Relaxed point defects in YICl2 (Cmcm)

Each is one defect in a periodic cell, named by the atoms that it adds and removes. Nearby atoms may have rearranged, and its site needn't be the most stable one. Unless it was free, the lattice is the bulk crystal's, which may come from another functional.

One Cl vacancy (Cl23I12Y12, charge +1), loosely relaxed in r2SCAN+rVV10:
47
Lattice="-11.876 0 0 -5.938 -6.5609 8.5807 -5.938 6.5609 8.5807" pbc="T T T"
I -5.935 0.834 2.206
I -9.93 0.849 2.3
I -1.94 0.846 2.297
Cl -11.878 -2.215 3.703
Cl -7.967 -2.14 3.699
Cl -3.91 -2.14 3.698
Cl -7.898 2.248 4.954
Cl -3.979 2.253 4.956
Y -15.797 -3.158 6.469
Y -11.875 -3.242 6.466
Y -7.948 -3.159 6.468
I -13.843 -0.907 6.473
I -9.91 -0.914 6.473
I -5.933 -0.871 6.475
Cl -11.877 2.052 6.541
Y -5.938 3.495 6.462
Y -13.976 3.626 6.469
Y -9.773 3.616 6.469
Cl -13.879 -4.428 8.015
Cl -9.871 -4.429 8.015
Cl -5.934 -4.401 7.987
Cl -15.855 2.266 7.98
Cl -7.897 2.261 7.981
Cl -15.785 -2.158 9.245
Cl -11.876 -2.233 9.235
Cl -7.969 -2.158 9.243
Cl -13.671 4.254 9.176
Cl -10.084 4.25 9.178
Cl -17.816 4.458 9.221
Y -17.818 -3.426 10.548
I -13.816 0.876 10.632
I -9.932 0.882 10.627
I -17.818 0.852 10.719
Y -15.849 3.16 10.737
Y -7.908 3.16 10.735
Y -13.846 -3.425 10.781
Y -9.909 -3.424 10.781
Y -11.879 3.169 10.959
Cl -19.592 -2.345 12.342
Cl -16.038 -2.349 12.339
Cl -11.878 -2.121 12.285
Cl -19.816 2.145 13.493
Cl -15.812 2.145 13.494
Cl -11.872 2.178 13.522
I -21.812 -0.714 15.031
I -17.816 -0.726 15.036
I -13.824 -0.716 15.029

One I vacancy (Cl24I11Y12, charge +1), loosely relaxed in r2SCAN+rVV10:
47
Lattice="-11.876 0 0 -5.938 -6.5609 8.5807 -5.938 6.5609 8.5807" pbc="T T T"
I -9.88 0.784 2.141
I -5.931 0.841 2.139
I -1.999 0.783 2.143
Cl -11.877 -2.16 3.652
Cl -7.835 -2.081 3.693
Cl -4.041 -2.083 3.692
Cl -11.875 2.109 4.906
Cl -7.91 2.12 4.955
Cl -3.961 2.122 4.956
Y -15.833 -3.189 6.444
Y -11.874 -3.17 6.428
Y -7.913 -3.192 6.443
Y -13.854 3.369 6.417
Y -9.896 3.368 6.417
Y -5.937 3.391 6.433
I -13.858 -0.88 6.453
I -9.894 -0.884 6.453
I -5.939 -0.876 6.522
Cl -13.85 -4.438 7.907
Cl -9.899 -4.437 7.905
Cl -5.936 -4.45 7.955
Cl -11.876 2.171 7.98
Cl -15.871 2.211 8.079
Cl -7.876 2.207 8.076
Cl -15.838 -2.241 9.204
Cl -11.875 -2.212 9.194
Cl -7.916 -2.24 9.201
Cl -17.816 4.399 9.213
Cl -13.771 4.481 9.172
Cl -9.978 4.474 9.173
Y -17.817 -3.503 10.722
Y -13.846 -3.451 10.721
Y -9.907 -3.447 10.724
I -13.968 0.923 10.716
I -9.778 0.927 10.721
Y -11.88 3.159 10.723
Y -8.055 3.448 10.723
Y -15.698 3.453 10.721
Cl -19.791 -2.24 12.244
Cl -15.835 -2.245 12.243
Cl -11.877 -2.211 12.252
Cl -19.756 2.208 13.367
Cl -15.874 2.211 13.364
Cl -11.873 2.169 13.463
I -17.817 -0.88 14.924
I -21.77 -0.882 14.999
I -13.859 -0.883 14.993

One Y vacancy (Cl24I12Y11, charge -3), loosely relaxed in r2SCAN+rVV10:
47
Lattice="-11.876 0 0 -5.938 -6.5609 8.5807 -5.938 6.5609 8.5807" pbc="T T T"
I -9.911 0.695 2.144
I -1.959 0.716 2.141
I -5.944 0.776 2.14
Cl -11.883 -2.103 3.699
Cl -7.86 -2.108 3.712
Cl -4.014 -2.117 3.709
Cl -11.876 2.171 4.908
Cl -7.873 2.019 4.962
Cl -3.999 2.025 4.964
Y -13.833 3.387 6.274
Y -9.914 3.384 6.278
I -9.923 -0.85 6.423
I -13.83 -0.848 6.429
Y -5.936 3.385 6.391
Y -11.876 -3.172 6.471
Y -15.851 -3.174 6.584
Y -7.897 -3.171 6.585
I -5.945 -0.844 6.566
Cl -13.812 -4.543 7.904
Cl -9.937 -4.535 7.901
Cl -5.939 -4.383 7.955
Cl -11.877 2.232 7.968
Cl -15.809 2.276 7.985
Cl -7.943 2.267 7.982
Cl -15.628 -2.207 9.142
Cl -8.129 -2.194 9.14
Cl -11.881 -2.32 9.195
Cl -9.951 4.444 9.156
Cl -17.821 4.459 9.166
Cl -13.797 4.451 9.153
Y -13.997 -3.586 10.719
Y -9.762 -3.579 10.719
I -17.806 1.031 10.724
I -13.871 0.973 10.725
I -9.893 0.973 10.725
Y -11.882 3.253 10.723
Y -15.811 3.387 10.722
Y -7.945 3.367 10.722
Cl -11.88 -2.322 12.244
Cl -20.001 -2.2 12.301
Cl -15.628 -2.211 12.301
Cl -11.877 2.233 13.475
Cl -19.82 2.267 13.464
Cl -15.808 2.278 13.462
I -17.824 -0.839 14.88
I -21.801 -0.853 15.018
I -13.829 -0.858 15.019

One Y vacancy (Cl24I12Y11, charge -2, atomic moments summing to 0.7 μB), loosely relaxed in r2SCAN+rVV10:
47
Lattice="-11.876 0 0 -5.938 -6.5609 8.5807 -5.938 6.5609 8.5807" pbc="T T T"
I -9.878 0.755 2.142
I -5.933 0.797 2.141
I -1.993 0.758 2.138
Cl -11.88 -2.176 3.671
Cl -7.919 -2.162 3.681
Cl -3.956 -2.159 3.682
Cl -7.858 2.093 4.924
Cl -4.017 2.097 4.927
Cl -11.879 2.188 4.924
Y -13.842 3.399 6.307
Y -9.908 3.396 6.308
Y -11.874 -3.171 6.433
I -13.834 -0.86 6.382
I -9.921 -0.848 6.386
Y -5.937 3.389 6.429
I -5.942 -0.855 6.489
Y -15.848 -3.165 6.555
Y -7.904 -3.162 6.554
Cl -13.794 -4.467 7.939
Cl -9.954 -4.465 7.936
Cl -5.942 -4.372 7.938
Cl -15.811 2.203 7.968
Cl -11.876 2.236 7.99
Cl -7.94 2.2 7.964
Cl -15.669 -2.153 9.129
Cl -8.093 -2.144 9.128
Cl -11.879 -2.218 9.197
Cl -17.819 4.383 9.192
Cl -13.857 4.399 9.183
Cl -9.895 4.4 9.184
Y -13.966 -3.37 10.722
Y -9.794 -3.364 10.722
I -17.815 0.882 10.72
I -13.847 0.908 10.722
I -9.908 0.903 10.725
Y -15.832 3.192 10.723
Y -11.878 3.208 10.723
Y -7.928 3.187 10.723
Cl -11.879 -2.217 12.247
Cl -15.668 -2.154 12.315
Cl -19.968 -2.145 12.315
Cl -19.817 2.201 13.48
Cl -15.812 2.203 13.476
Cl -11.874 2.236 13.453
I -17.818 -0.853 14.958
I -21.797 -0.852 15.064
I -13.831 -0.853 15.057

One interstitial Cl atom (Cl25I12Y12, charge +1), loosely relaxed in r2SCAN+rVV10:
49
Lattice="-11.876 0 0 -5.938 -6.5609 8.5807 -5.938 6.5609 8.5807" pbc="T T T"
I -9.837 0.744 2.051
I -5.88 0.697 2.089
I -1.871 0.726 2.099
Cl -11.754 -2.093 3.71
Cl -7.93 -2.07 3.7
Cl -3.883 -2.095 3.708
Cl -11.729 1.982 4.917
Cl -7.922 1.95 4.913
Cl -3.861 1.997 4.883
Y -5.915 3.121 6.408
Y -13.726 3.194 6.39
Y -9.819 3.32 6.393
Y -11.789 -3.165 6.485
Y -15.767 -3.089 6.462
Y -7.865 -3.133 6.484
I -13.761 -0.855 6.517
I -5.889 -0.809 6.527
I -9.846 -0.869 6.563
Cl -13.793 -4.438 7.932
Cl -5.867 -4.414 7.935
Cl -9.813 -4.454 7.976
Cl -15.751 2.095 7.975
Cl -7.887 2.116 8.007
Cl -11.794 2.164 8.004
Cl -15.751 -2.223 9.211
Cl -17.716 4.335 9.182
Cl -13.838 4.372 9.172
Cl -9.812 4.38 9.198
Cl -11.801 -2.262 9.262
Cl -7.871 -2.239 9.265
I -9.865 0.925 10.417
Y -13.804 -3.56 10.7
Y -9.829 -3.59 10.737
Y -17.719 -3.522 10.699
I -17.806 0.886 10.787
I -13.725 0.909 10.789
Y -15.775 3.151 10.774
Y -7.793 3.327 10.778
Y -11.878 3.371 10.77
Cl -15.75 -2.303 12.242
Cl -11.863 -2.469 12.299
Cl -19.641 -2.406 12.299
Cl -9.862 -0.06 12.721
Cl -15.763 2.193 13.52
Cl -19.711 2.291 13.468
Cl -11.837 2.327 13.469
I -17.773 -0.962 14.982
I -13.734 -0.999 14.956
I -21.713 -1.006 15.199

One interstitial Cl atom (Cl25I12Y12, charge -1), loosely relaxed in r2SCAN+rVV10:
49
Lattice="-11.876 0 0 -5.938 -6.5609 8.5807 -5.938 6.5609 8.5807" pbc="T T T"
I -9.987 0.718 2.119
I -5.843 0.717 2.116
I -1.978 0.703 2.123
Cl -12.019 -1.977 3.749
Cl -3.825 -1.981 3.747
Cl -7.92 -1.607 3.807
Cl -7.916 2.073 4.855
Cl -12.044 1.985 5.07
Cl -3.785 1.982 5.071
Y -7.915 -3.001 6.403
Y -9.938 3.307 6.389
Y -5.893 3.31 6.385
Y -15.863 -3.203 6.469
Y -11.844 -3.2 6.471
Y -13.855 3.511 6.453
I -9.974 -0.761 6.581
I -5.864 -0.764 6.579
I -13.854 -0.95 6.713
Cl -9.737 -4.534 7.823
Cl -6.091 -4.53 7.822
Cl -7.917 2.177 7.941
Cl -13.854 -4.466 7.99
Cl -11.946 2.447 8.096
Cl -15.774 2.454 8.095
Cl -13.859 4.943 9.042
Cl -16.062 -2.443 9.146
Cl -11.648 -2.448 9.143
Cl -17.962 4.565 9.12
Cl -9.759 4.558 9.12
Cl -7.917 -2.209 9.183
Y -17.906 -3.572 10.667
Y -9.808 -3.576 10.663
Y -13.858 -3.458 10.732
I -17.64 1.139 10.737
I -10.076 1.143 10.734
Cl -13.866 2.28 10.72
Y -7.922 3.223 10.73
Y -15.858 3.859 10.716
Y -11.868 3.856 10.715
I -13.843 -0.608 10.82
Cl -19.794 -2.274 12.209
Cl -16.105 -2.516 12.283
Cl -11.603 -2.522 12.282
Cl -15.771 2.471 13.374
Cl -11.946 2.464 13.372
Cl -19.794 2.204 13.502
I -13.854 -1.004 14.752
I -21.85 -0.802 14.84
I -17.743 -0.805 14.845

One interstitial I atom (Cl24I13Y12, charge +1), loosely relaxed in r2SCAN+rVV10:
49
Lattice="-11.876 0 0 -5.938 -6.5609 8.5807 -5.938 6.5609 8.5807" pbc="T T T"
I -9.884 0.665 2.14
I -5.938 0.681 2.144
I -1.971 0.672 2.143
Cl -11.877 -2.162 3.701
Cl -7.903 -1.925 3.741
Cl -3.971 -1.921 3.745
Cl -11.87 2.027 4.872
Cl -7.887 2.038 4.884
Cl -3.977 2.037 4.889
Y -13.839 3.416 6.312
Y -9.902 3.413 6.312
Y -5.932 3.382 6.357
Y -11.868 -3.18 6.51
Y -15.839 -3.147 6.552
Y -7.902 -3.149 6.554
I -13.841 -0.853 6.593
I -9.912 -0.85 6.599
I -5.937 -0.814 6.677
Cl -15.735 2.354 7.934
Cl -11.874 2.396 7.91
Cl -8.012 2.351 7.926
Cl -13.824 -4.526 7.98
Cl -9.915 -4.526 7.983
Cl -5.931 -4.535 7.995
Cl -13.837 4.639 9.126
Cl -9.906 4.64 9.129
Cl -15.81 -2.401 9.234
Cl -7.929 -2.405 9.237
Cl -11.873 -2.313 9.233
Cl -17.821 4.399 9.169
Y -17.808 -3.66 10.723
Y -13.831 -3.611 10.724
Y -9.921 -3.614 10.724
I -19.208 0.645 10.718
I -16.425 0.61 10.726
I -10.287 1.044 10.726
I -13.481 1.067 10.717
Y -15.736 3.549 10.719
Y -8.023 3.539 10.73
Y -11.873 3.703 10.726
Cl -19.806 -2.403 12.21
Cl -15.812 -2.4 12.212
Cl -11.872 -2.312 12.215
Cl -19.887 2.35 13.516
Cl -15.737 2.348 13.519
Cl -11.874 2.392 13.537
I -17.808 -0.812 14.77
I -21.791 -0.85 14.854
I -13.843 -0.858 14.853

One interstitial I atom (Cl24I13Y12, charge -1), relaxed in r2SCAN+rVV10:
49
Lattice="-11.876 0 0 -5.938 -6.5609 8.5807 -5.938 6.5609 8.5807" pbc="T T T"
I -5.956 0.866 2.139
I -1.939 0.764 2.155
I -9.857 0.92 2.194
Cl -7.925 -2.098 3.627
Cl -11.93 -2.107 3.788
Cl -3.935 -2.099 3.783
Cl -7.932 2.356 4.825
Cl -12.044 2.108 5.088
Cl -3.699 2.001 5.167
Y -7.9 -3.142 6.325
Y -9.926 3.585 6.287
Y -6.001 3.651 6.262
Y -11.878 -3.16 6.416
Y -15.815 -3.127 6.441
I -9.885 -0.835 6.386
I -5.938 -0.816 6.392
I -13.824 -0.859 6.468
Y -13.891 3.24 6.79
Cl -9.894 -4.448 7.832
Cl -5.899 -4.423 7.877
Cl -7.951 2.387 7.906
Cl -13.85 -4.333 7.976
Cl -11.486 2.411 8.004
Cl -16.344 2.494 7.996
Cl -7.89 -2.197 8.972
Cl -11.778 -2.151 9.14
Cl -15.877 -2.123 9.173
Cl -13.905 4.72 9.153
Cl -9.886 4.618 9.368
Cl -17.914 4.663 9.378
I -13.945 1.393 9.56
Y -9.759 -3.539 10.463
Y -17.877 -3.466 10.574
I -17.828 0.976 10.735
I -9.942 0.963 10.74
Y -15.941 3.409 10.673
Y -11.843 3.375 10.673
Y -13.808 -3.183 10.785
Y -7.951 3.261 10.757
Cl -19.802 -2.244 12.006
I -13.629 -0.547 12.067
Cl -11.317 -2.567 12.21
Cl -16.268 -2.301 12.239
Cl -15.794 2.225 13.353
Cl -11.901 2.254 13.387
Cl -19.809 2.194 13.486
I -21.734 -0.787 14.903
I -17.93 -0.813 14.956
I -13.928 -0.689 15.491

One interstitial I atom (Cl24I13Y12, charge +2, atomic moments summing to 0.7 μB), loosely relaxed in r2SCAN+rVV10:
49
Lattice="-11.876 0 0 -5.938 -6.5609 8.5807 -5.938 6.5609 8.5807" pbc="T T T"
I -9.9 0.64 2.14
I -1.974 0.64 2.144
I -5.935 0.68 2.146
Cl -11.869 -2.096 3.709
Cl -7.888 -1.93 3.746
Cl -3.99 -1.935 3.743
Cl -11.87 2.031 4.882
Cl -7.901 2.039 4.903
Cl -3.968 2.037 4.905
Y -13.835 3.397 6.32
Y -9.902 3.403 6.319
Y -5.935 3.373 6.343
Y -15.838 -3.157 6.545
Y -11.871 -3.186 6.522
Y -7.899 -3.162 6.545
I -13.841 -0.859 6.595
I -9.908 -0.856 6.603
I -5.94 -0.829 6.667
Cl -11.87 2.37 7.939
Cl -13.837 -4.524 7.96
Cl -9.906 -4.524 7.963
Cl -5.932 -4.529 7.983
Cl -15.762 2.358 7.97
Cl -7.986 2.354 7.971
Cl -13.822 4.63 9.124
Cl -9.927 4.624 9.132
Cl -15.819 -2.381 9.231
Cl -7.929 -2.386 9.232
Cl -11.874 -2.323 9.232
Cl -17.812 4.462 9.163
Y -17.814 -3.652 10.723
Y -13.838 -3.606 10.723
Y -9.916 -3.61 10.724
I -19.223 0.66 10.715
I -16.407 0.657 10.72
I -13.449 0.944 10.727
I -10.296 0.949 10.725
Y -15.746 3.652 10.723
Y -11.882 3.673 10.728
Y -7.999 3.656 10.73
Cl -19.805 -2.383 12.215
Cl -15.82 -2.379 12.215
Cl -11.874 -2.322 12.216
Cl -19.86 2.352 13.471
Cl -15.762 2.354 13.478
Cl -11.87 2.37 13.508
I -21.783 -0.859 14.849
I -17.816 -0.83 14.78
I -13.841 -0.86 14.851

One interstitial Y atom (Cl24I12Y13, charge +3), relaxed in r2SCAN+rVV10:
49
Lattice="-11.876 0 0 -5.938 -6.5609 8.5807 -5.938 6.5609 8.5807" pbc="T T T"
I -9.878 0.717 2.178
I -5.852 0.76 2.201
I -2.021 0.761 2.199
Cl -3.94 -2.189 3.717
Cl -11.936 -2.106 3.779
Cl -7.817 -2.104 3.776
Cl -11.868 2.136 4.928
Cl -7.879 2.134 4.931
Cl -3.935 2.252 4.94
Y -15.809 -3.526 6.251
Y -13.763 3.605 6.306
Y -5.979 3.605 6.309
I -13.881 -0.877 6.426
I -5.874 -0.877 6.436
Y -9.872 3.428 6.425
Y -11.819 -3.287 6.488
Y -7.925 -3.281 6.489
I -9.878 -0.944 6.54
Cl -13.833 -4.515 7.894
Cl -5.915 -4.511 7.9
Cl -9.872 -4.492 7.979
Cl -11.923 2.291 7.951
Cl -7.824 2.29 7.954
Cl -15.811 2.507 7.972
Y -15.81 0.002 8.576
Cl -15.811 -2.504 9.179
Cl -11.927 -2.293 9.196
Cl -7.829 -2.289 9.197
Cl -9.876 4.492 9.171
Cl -17.793 4.513 9.254
Cl -13.833 4.514 9.253
I -9.873 0.941 10.613
Y -9.88 -3.428 10.725
I -17.743 0.874 10.716
I -13.872 0.877 10.719
Y -11.824 3.283 10.661
Y -7.931 3.281 10.661
Y -17.862 -3.603 10.839
Y -13.771 -3.606 10.845
Y -15.815 3.524 10.898
Cl -15.813 -2.251 12.211
Cl -19.757 -2.134 12.219
Cl -11.872 -2.135 12.221
Cl -19.69 2.103 13.367
Cl -11.933 2.104 13.376
Cl -15.808 2.188 13.434
I -13.897 -0.761 14.948
I -17.727 -0.759 14.95
I -21.753 -0.717 14.973

One interstitial Y atom (Cl24I12Y13, charge +2, atomic moments summing to 0.6 μB), relaxed in r2SCAN+rVV10:
49
Lattice="-11.876 0 0 -5.938 -6.5609 8.5807 -5.938 6.5609 8.5807" pbc="T T T"
I -9.876 0.726 2.174
I -5.87 0.763 2.182
I -2.007 0.763 2.181
Cl -3.94 -2.153 3.704
Cl -11.904 -2.118 3.778
Cl -7.85 -2.122 3.775
Cl -11.866 2.136 4.924
Cl -7.883 2.133 4.925
Cl -3.937 2.221 4.916
Y -15.808 -3.393 6.272
Y -13.781 3.587 6.315
Y -5.964 3.585 6.316
I -13.846 -0.875 6.422
I -5.907 -0.869 6.427
Y -9.87 3.443 6.423
Y -11.829 -3.265 6.47
Y -7.916 -3.268 6.472
I -9.871 -0.933 6.537
Cl -13.832 -4.498 7.888
Cl -5.915 -4.496 7.891
Cl -9.875 -4.481 7.973
Cl -11.911 2.286 7.953
Cl -7.837 2.284 7.954
Cl -15.811 2.52 7.951
Y -15.811 -0.001 8.573
Cl -15.812 -2.52 9.2
Cl -11.914 -2.285 9.197
Cl -7.839 -2.287 9.197
Cl -9.874 4.48 9.177
Cl -17.794 4.497 9.26
Cl -13.833 4.498 9.261
I -9.876 0.933 10.616
Y -9.88 -3.443 10.727
I -17.777 0.873 10.724
I -13.844 0.867 10.725
Y -11.833 3.267 10.678
Y -7.921 3.265 10.679
Y -17.844 -3.586 10.834
Y -13.786 -3.586 10.836
Y -15.817 3.395 10.877
Cl -15.812 -2.221 12.236
Cl -19.76 -2.136 12.225
Cl -11.867 -2.136 12.226
Cl -19.721 2.118 13.37
Cl -11.898 2.121 13.375
Cl -15.811 2.155 13.445
I -17.742 -0.76 14.968
I -13.882 -0.761 14.968
I -21.751 -0.725 14.976

Cl in place of one Y atom (Cl25I12Y11, charge -2), loosely relaxed in r2SCAN+rVV10:
48
Lattice="-11.876 0 0 -5.938 -6.5609 8.5807 -5.938 6.5609 8.5807" pbc="T T T"
I -9.254 0.783 2.144
I -2.594 0.784 2.145
Cl -11.841 0.874 2.144
I -5.944 0.929 2.147
Cl -11.875 -2.195 3.644
Cl -7.902 -2.222 3.664
Cl -3.981 -2.211 3.664
Cl -11.881 2.296 4.986
Cl -7.811 2.257 4.986
Cl -4.065 2.252 4.985
Y -11.873 -3.085 6.345
I -13.847 -0.788 6.279
I -9.909 -0.785 6.281
I -5.949 -0.798 6.39
Y -13.842 3.446 6.368
Y -9.912 3.447 6.372
Y -15.849 -3.111 6.497
Y -7.902 -3.114 6.499
Y -5.936 3.474 6.522
Cl -13.748 -4.302 7.884
Cl -10.001 -4.304 7.885
Cl -5.941 -4.263 7.884
Cl -15.815 2.185 8.007
Cl -11.877 2.181 8.019
Cl -7.938 2.193 8.005
Cl -15.688 -2.067 9.093
Cl -8.073 -2.058 9.093
Cl -11.874 -2.011 9.159
Cl -13.839 4.339 9.205
Cl -9.919 4.349 9.202
Cl -17.816 4.365 9.223
Y -13.907 -3.083 10.723
Y -9.84 -3.103 10.723
I -17.82 0.811 10.725
I -13.862 0.852 10.725
I -9.886 0.851 10.728
Y -15.841 3.111 10.724
Y -11.877 3.115 10.725
Y -7.925 3.123 10.724
Cl -11.874 -2.015 12.288
Cl -19.949 -2.062 12.355
Cl -15.691 -2.073 12.353
Cl -19.814 2.195 13.443
Cl -15.816 2.186 13.444
Cl -11.875 2.181 13.43
I -17.821 -0.8 15.056
I -21.787 -0.783 15.17
I -13.85 -0.789 15.166

Cl in place of one Y atom (Cl25I12Y11, charge -4), loosely relaxed in r2SCAN+rVV10:
48
Lattice="-11.876 0 0 -5.938 -6.5609 8.5807 -5.938 6.5609 8.5807" pbc="T T T"
I -9.928 0.051 2.145
I -2.118 0.735 2.142
I -6.16 0.952 2.15
Cl -11.971 -2.229 3.705
Cl -7.733 -2.2 3.728
Cl -3.981 -2.16 3.687
Cl -8.072 2.119 4.893
Cl -4.04 2.022 4.983
Cl -11.808 2.222 5.04
I -13.766 -0.767 6.225
I -9.893 -0.884 6.323
Y -13.838 3.357 6.327
Y -5.95 3.413 6.335
Y -9.896 3.518 6.373
Y -7.896 -3.204 6.54
Y -11.889 -3.145 6.529
Y -15.836 -3.042 6.494
I -5.991 -0.801 6.489
Cl -5.869 -4.345 7.826
Cl -9.977 -4.537 7.885
Cl -7.957 2.201 7.918
Cl -14.008 -4.44 7.974
Cl -11.79 2.155 8.027
Cl -15.813 2.275 7.998
Cl -15.427 -1.764 8.935
Cl -11.842 -2.215 9.126
Cl -8.152 -2.227 9.096
Cl -13.67 4.358 9.14
Cl -17.911 4.331 9.167
Cl -9.919 4.4 9.181
Cl -17.207 -3.568 10.723
Y -14.746 -3.609 10.725
Y -9.887 -3.501 10.722
I -9.832 0.845 10.73
I -17.766 0.941 10.723
I -13.846 0.979 10.727
Y -11.83 3.132 10.724
Y -7.924 3.203 10.726
Y -15.782 3.452 10.725
Cl -11.843 -2.218 12.32
Cl -20.032 -2.226 12.35
Cl -15.43 -1.766 12.515
Cl -11.789 2.156 13.42
Cl -19.836 2.2 13.527
Cl -15.811 2.277 13.452
I -17.861 -0.807 14.96
I -21.783 -0.88 15.126
I -13.763 -0.767 15.229

Cl in place of one Y atom (Cl25I12Y11, charge -3, atomic moments summing to 0.8 μB), loosely relaxed in r2SCAN+rVV10:
48
Lattice="-11.876 0 0 -5.938 -6.5609 8.5807 -5.938 6.5609 8.5807" pbc="T T T"
I -2.023 0.819 2.141
I -6.091 1.071 2.142
I -9.653 -0.199 2.172
Cl -12.029 -2.302 3.687
Cl -7.787 -2.346 3.709
Cl -4.012 -2.178 3.668
Cl -8.034 2.271 4.841
Cl -11.864 2.333 4.927
Cl -4.079 2.127 4.952
I -13.809 -0.758 6.23
I -9.955 -0.899 6.262
Y -13.869 3.368 6.337
Y -9.947 3.54 6.337
Y -11.949 -3.156 6.449
I -6.042 -0.78 6.372
Y -6.01 3.406 6.417
Y -7.931 -3.194 6.532
Y -15.886 -3.021 6.527
Cl -10.016 -4.435 7.917
Cl -5.927 -4.229 7.937
Cl -11.797 2.122 7.947
Cl -8.034 2.16 7.893
Cl -13.973 -4.29 8.026
Cl -15.875 2.18 7.99
Cl -15.642 -1.695 8.982
Cl -11.873 -2.085 9.149
Cl -8.147 -2.118 9.089
Cl -13.727 4.214 9.157
Cl -17.963 4.263 9.184
Cl -9.949 4.381 9.199
Cl -16.343 -4.178 10.716
Y -9.783 -3.429 10.725
Y -14.048 -2.969 10.723
I -13.865 0.833 10.722
I -9.877 0.78 10.724
I -17.861 0.862 10.725
Y -11.843 3.06 10.723
Y -7.993 3.131 10.725
Y -15.877 3.195 10.723
Cl -11.873 -2.085 12.3
Cl -20.024 -2.116 12.361
Cl -15.643 -1.699 12.465
Cl -11.799 2.123 13.499
Cl -15.873 2.183 13.458
Cl -19.914 2.159 13.556
I -17.92 -0.779 15.075
I -21.834 -0.892 15.193
I -13.809 -0.756 15.217

I in place of one Y atom (Cl24I13Y11, charge +2), loosely relaxed in r2SCAN+rVV10:
48
Lattice="-11.876 0 0 -5.938 -6.5609 8.5807 -5.938 6.5609 8.5807" pbc="T T T"
I -5.933 0.898 2.145
I -1.93 0.926 2.146
I -9.942 0.929 2.151
Cl -11.885 -2.143 3.696
Cl -7.99 -2.124 3.669
Cl -3.887 -2.123 3.675
Cl -7.884 2.152 4.894
Cl -3.987 2.156 4.901
Cl -11.89 2.045 5.1
Y -15.839 -3.208 6.393
Y -11.874 -3.226 6.424
Y -7.917 -3.201 6.387
I -5.935 -0.884 6.416
Y -5.937 3.337 6.444
I -13.868 -0.857 6.54
I -9.891 -0.877 6.496
Y -13.86 3.362 6.478
Y -9.902 3.352 6.474
Cl -5.95 -4.512 7.765
Cl -13.821 -4.41 7.975
Cl -9.924 -4.404 7.965
Cl -15.847 2.142 7.984
Cl -7.91 2.144 7.974
Cl -11.884 2.193 8.084
Cl -15.749 -2.139 9.123
Cl -7.989 -2.137 9.134
Cl -11.868 -2.102 9.186
Cl -17.826 4.419 9.173
Cl -13.929 4.438 9.198
Cl -9.828 4.436 9.192
I -17.799 -3.595 10.727
Y -13.805 -3.251 10.723
Y -9.927 -3.246 10.726
I -17.819 0.797 10.723
I -13.847 0.879 10.723
I -9.901 0.881 10.723
Y -15.865 3.124 10.725
Y -7.899 3.119 10.725
Y -11.874 3.234 10.726
Cl -19.867 -2.135 12.315
Cl -15.75 -2.141 12.322
Cl -11.869 -2.102 12.264
Cl -11.881 2.193 13.36
Cl -19.788 2.141 13.474
Cl -15.848 2.141 13.463
I -13.871 -0.858 14.91
I -21.768 -0.873 14.962
I -17.817 -0.891 15.033

I in place of one Y atom (Cl24I13Y11, charge -2), loosely relaxed in r2SCAN+rVV10:
48
Lattice="-11.876 0 0 -5.938 -6.5609 8.5807 -5.938 6.5609 8.5807" pbc="T T T"
I -2.153 0.369 2.146
I -6.162 0.857 2.135
I -10.02 1.182 2.163
Cl -11.738 -2.165 3.661
Cl -8.003 -2.168 3.662
Cl -4.113 -2.142 3.702
Cl -4.059 1.98 4.953
Cl -7.862 2.118 5.031
Cl -11.805 2.11 5.12
I -13.756 -0.838 6.217
Y -11.843 -3.184 6.392
Y -15.792 -3.127 6.418
I -9.869 -0.892 6.406
Y -13.867 3.318 6.36
Y -9.881 3.446 6.423
Y -7.905 -3.266 6.478
Y -5.922 3.389 6.468
I -5.975 -0.917 6.55
Cl -5.833 -4.518 7.662
Cl -13.782 -4.457 7.814
Cl -9.958 -4.559 7.918
Cl -15.829 2.107 7.976
Cl -11.942 2.189 8.072
Cl -7.928 2.288 8.06
Cl -15.367 -1.971 8.965
Cl -8.219 -2.201 9.137
Cl -11.766 -2.23 9.187
Cl -17.696 4.399 9.203
Cl -13.936 4.39 9.186
Cl -10.051 4.423 9.152
I -17.834 -3.409 10.64
Y -9.816 -3.673 10.747
Y -13.822 -3.138 10.734
I -13.838 0.814 10.698
I -17.887 0.889 10.71
I -9.87 0.963 10.706
Y -15.838 3.057 10.714
Y -11.943 3.167 10.707
Y -7.956 3.423 10.719
Cl -11.781 -2.214 12.281
Cl -20.158 -2.201 12.369
Cl -15.422 -1.969 12.452
Cl -11.948 2.189 13.322
Cl -19.792 2.285 13.364
Cl -15.818 2.095 13.462
I -17.872 -0.892 14.896
I -21.772 -0.88 15.082
I -13.777 -0.834 15.201

I in place of one Y atom (Cl24I13Y11, charge -4), relaxed in r2SCAN+rVV10:
48
Lattice="-11.876 0 0 -5.938 -6.5609 8.5807 -5.938 6.5609 8.5807" pbc="T T T"
I -1.936 0.214 2.147
I -9.742 0.637 2.141
I -5.707 0.851 2.142
Cl -11.84 -2.216 3.69
Cl -4.1 -2.165 3.74
Cl -7.87 -2.128 3.692
Cl -7.782 1.945 4.984
Cl -3.843 2.059 4.956
Cl -11.972 2.142 5.093
I -10.022 -0.748 6.11
I -13.848 -0.906 6.327
Y -9.893 3.296 6.316
Y -5.919 3.394 6.353
Y -13.877 3.515 6.387
Y -11.858 -3.165 6.512
Y -7.939 -3.044 6.485
Y -15.831 -3.265 6.55
I -5.867 -0.86 6.608
Cl -6.033 -4.424 7.772
Cl -13.719 -4.615 7.883
Cl -9.778 -4.499 7.917
Cl -15.8 2.231 7.974
Cl -7.936 2.245 7.991
Cl -11.933 2.178 8.055
Cl -8.606 -1.737 8.853
Cl -15.443 -2.259 9.065
Cl -11.895 -2.27 9.141
Cl -10.037 4.396 9.133
Cl -17.778 4.345 9.179
Cl -13.805 4.431 9.177
Y -13.823 -3.595 10.723
Y -9.191 -3.545 10.724
I -18.219 -3.074 10.72
I -13.919 0.891 10.72
I -17.869 0.979 10.724
I -9.874 1 10.729
Y -11.905 3.175 10.726
Y -15.837 3.262 10.725
Y -7.981 3.464 10.726
Cl -11.891 -2.274 12.304
Cl -15.443 -2.261 12.382
Cl -20.474 -1.746 12.601
Cl -11.939 2.182 13.393
Cl -19.812 2.246 13.457
Cl -15.799 2.229 13.478
I -17.743 -0.858 14.845
I -13.845 -0.908 15.118
I -21.897 -0.748 15.34
